Relaxed surfaces of Hg4Se3S (P-4m2)

Miller indices refer to the conventional cell with roughly a = 4.3 Å, c = 12.2 Å. A slab's termination, or an adsorbate's site, needn't be the most stable one. Unless it was free, the lattice is the bulk crystal's, which may come from another functional.

A (001) slab (8 Hg, 2 S and 6 Se atoms), relaxed in r2SCAN with the first 6 atoms held:
16
Lattice="6.1184 0 0 0 6.1184 0 0 0 26.3796" pbc="T T F"
S 0 0 11.62
S 3.059 3.059 11.62
Hg 1.53 1.53 13.036
Hg 4.589 4.589 13.036
Se 3.059 0 14.603
Se 0 3.059 14.603
Hg 4.589 4.589 8.383
Se 2.86 0.199 8.561
Se 0.199 2.86 8.561
Hg 4.589 1.53 10.179
Hg 1.53 4.589 10.179
Hg 4.589 1.53 16.19
Hg 1.53 4.589 16.19
Se 3.259 3.259 17.815
Se 5.919 5.919 17.815
Hg 1.53 1.53 17.983

A (110) slab (16 Hg, 4 S and 12 Se atoms), relaxed in r2SCAN:
32
Lattice="6.1184 0 0 0 12.2396 0 0 0 26.3767" pbc="T T F"
Hg 4.593 10.649 8.31
Hg 4.537 4.678 8.412
Se 2.874 0.157 8.454
Se 0.174 2.975 8.464
Se 0.196 8.907 8.486
S 2.9 6.319 8.7
Hg 4.594 1.543 10.035
Hg 1.474 4.664 10.149
Hg 1.545 10.656 10.074
Hg 4.632 7.642 10.19
Se 3.114 3.135 11.638
Se 6.067 12.182 11.619
S 6.082 6.09 11.692
Se 3.093 9.197 11.71
Hg 1.547 1.516 13.012
Hg 1.522 7.552 13.08
Hg 4.581 4.688 13.297
Hg 4.606 10.724 13.365
Se 0.034 3.043 14.667
S 3.023 6.15 14.685
Se 0.055 9.104 14.739
Se 3.008 0.058 14.758
Hg 1.573 4.597 16.187
Hg 4.533 7.575 16.227
Hg 4.604 1.584 16.302
Hg 1.534 10.696 16.342
S 5.959 5.921 17.677
Se 3.255 3.333 17.891
Se 3.233 9.265 17.913
Se 5.933 12.083 17.923
Hg 1.478 7.562 17.965
Hg 1.534 1.591 18.067

A (114) slab (20 Hg, 5 S and 15 Se atoms), relaxed in r2SCAN:
40
Lattice="6.1184 0 0 0 17.3074 0 0 0 22.955" pbc="T T F"
Se 3.085 6.481 6.903
Se 3.044 10.823 6.868
Se 3.05 15.269 7.002
S 2.987 2.057 7.142
Hg 1.973 4.269 7.641
Hg 1.886 13.027 7.616
Hg 1.831 8.645 7.657
Hg 1.716 0.022 7.878
Hg 4.528 2.083 9.139
Hg 4.426 10.852 9.109
Hg 4.447 6.469 9.172
Se 6.026 4.289 9.295
Se 5.981 13.046 9.292
Hg 4.375 15.218 9.283
Se 5.988 8.668 9.356
S 5.964 17.282 9.493
Hg 1.484 13.007 11.401
Se 3.059 2.116 11.491
Hg 1.497 4.27 11.453
Se 3.009 6.493 11.477
Hg 1.497 8.715 11.502
Se 3.059 10.87 11.464
S 2.96 15.147 11.477
Hg 1.484 17.286 11.554
S 5.964 13.011 13.462
Se 5.988 4.317 13.599
Se 6.026 8.697 13.66
Hg 4.375 15.075 13.672
Se 5.981 17.247 13.663
Hg 4.426 2.134 13.846
Hg 4.447 6.517 13.783
Hg 4.528 10.903 13.816
Hg 1.716 12.964 15.077
Hg 1.831 4.341 15.298
Hg 1.973 8.716 15.314
Hg 1.886 17.266 15.339
S 2.987 10.928 15.813
Se 3.05 15.024 15.953
Se 3.044 2.163 16.087
Se 3.085 6.505 16.052

A (001) slab (8 Hg, 2 S and 6 Se atoms), relaxed in r2SCAN with the first 6 atoms held:
16
Lattice="6.1184 0 0 0 6.1184 0 0 0 26.3796" pbc="T T F"
Se 3.059 0 11.469
Se 0 3.059 11.469
Hg 4.589 1.53 13.036
Hg 1.53 4.589 13.036
Se 0 0 14.606
Se 3.059 3.059 14.606
Hg 4.589 1.53 8.249
S 2.945 3.174 8.402
S 0.115 6.004 8.402
Hg 1.53 1.53 9.88
Hg 4.589 4.589 9.88
Hg 1.53 1.53 16.193
Hg 4.589 4.589 16.193
Se 3.259 0.2 17.817
Se 5.919 2.86 17.817
Hg 1.53 4.589 17.977

A (100) slab (12 Hg, 3 S and 9 Se atoms), relaxed in r2SCAN with the first 8 atoms held:
24
Lattice="4.3263 0 0 0 12.2396 0 0 0 24.9558" pbc="T T F"
Se 2.163 3.137 11.396
Hg 0 4.704 11.396
Se 2.163 9.103 11.396
Hg 0 10.669 11.396
Se 0 0 13.56
Hg 2.163 1.57 13.56
S 0 6.12 13.56
Hg 2.163 7.536 13.56
Se 2.163 9.07 6.839
Se 2.163 3.145 6.889
Hg 0 10.314 7.602
Hg 0 4.35 7.697
Hg 2.163 1.687 9.083
Hg 2.163 7.694 9.078
Se 0 0.077 9.27
S 0 6.245 9.329
Se 2.163 3.184 15.691
Se 2.163 9.21 15.665
Hg 0 4.773 15.798
Hg 0 10.802 15.872
Hg 2.163 1.189 17.371
Hg 2.163 7.213 17.365
S 0 6.118 17.952
Se 0 12.193 18.114

A (113) slab (40 Hg, 10 S and 30 Se atoms), relaxed in r2SCAN with the first 30 atoms held:
80
Lattice="12.2367 0 0 3.0592 15.2982 0 0 0 26.3778" pbc="T T F"
Hg 4.589 7.619 11.023
Hg 10.707 7.619 11.023
Se 6.118 5.448 11.307
Se 12.237 5.448 11.307
Hg 4.589 3.276 11.591
Hg 10.707 3.276 11.591
S 6.118 1.226 11.965
S 12.237 1.226 11.965
Hg 7.648 14.474 12.339
Hg 13.766 14.474 12.339
Se 3.059 12.302 12.623
Se 9.178 12.302 12.623
Hg 7.648 10.131 12.907
Hg 13.766 10.131 12.907
Se 3.059 7.957 13.189
Se 9.178 7.957 13.189
Hg 1.53 5.783 13.471
Hg 7.648 5.783 13.471
Se 3.059 3.612 13.755
Se 9.178 3.612 13.755
Hg 1.53 1.441 14.038
Hg 7.648 1.441 14.038
S 6.118 14.689 14.413
S 12.237 14.689 14.413
Hg 4.589 12.638 14.787
Hg 10.707 12.638 14.787
Se 6.118 10.467 15.071
Se 12.237 10.467 15.071
Hg 4.589 8.296 15.355
Hg 10.707 8.296 15.355
S 11.603 5.163 7.28
Se 0.257 0.483 7.518
Se 6.201 0.576 7.543
Hg 11.793 2.864 7.563
Se 3.165 11.806 8.036
Se 9.316 11.541 8.089
Hg 4.443 2.018 8.42
Hg 13.421 5.937 8.628
Hg 8.07 13.695 8.595
Se 3.235 7.412 8.703
Se 9.338 7.403 8.703
Hg 14.016 13.918 8.657
Hg 2.054 9.698 9.045
Hg 7.987 9.525 9.191
S 9.251 3.016 9.484
S 2.856 3.252 9.62
Hg 8.27 5.289 9.659
Hg 1.382 1.091 9.846
Hg 7.579 1.208 9.818
Se 6.089 14.21 10.197
Hg 4.451 12.067 10.333
Se 12.073 14.205 10.273
Hg 10.615 11.903 10.37
Se 12.261 9.822 10.727
Se 6.003 9.893 10.784
Se 6.105 6.059 15.639
Se 12.175 6.064 15.616
Hg 4.475 3.94 16.032
Hg 10.618 3.915 16.009
Se 12.097 1.662 16.121
Se 6.061 1.731 16.162
Hg 7.487 14.847 16.544
Hg 13.679 14.663 16.572
Hg 2.146 10.589 16.72
S 8.958 12.675 16.745
S 3.126 12.869 16.892
Hg 1.941 6.313 17.252
Hg 8.126 6.294 17.275
Hg 1.806 2.085 17.718
Se 3.234 8.488 17.686
Se 9.358 8.545 17.672
Hg 7.308 10.023 17.749
Hg 8.03 2.184 17.763
Hg 10.547 13.888 17.958
Se 3.138 4.216 18.293
Se 9.374 4.27 18.34
Se 9.253 0.022 18.838
Hg 5.666 13.081 18.823
Se 3.305 0.165 18.86
S 5.485 10.78 19.101
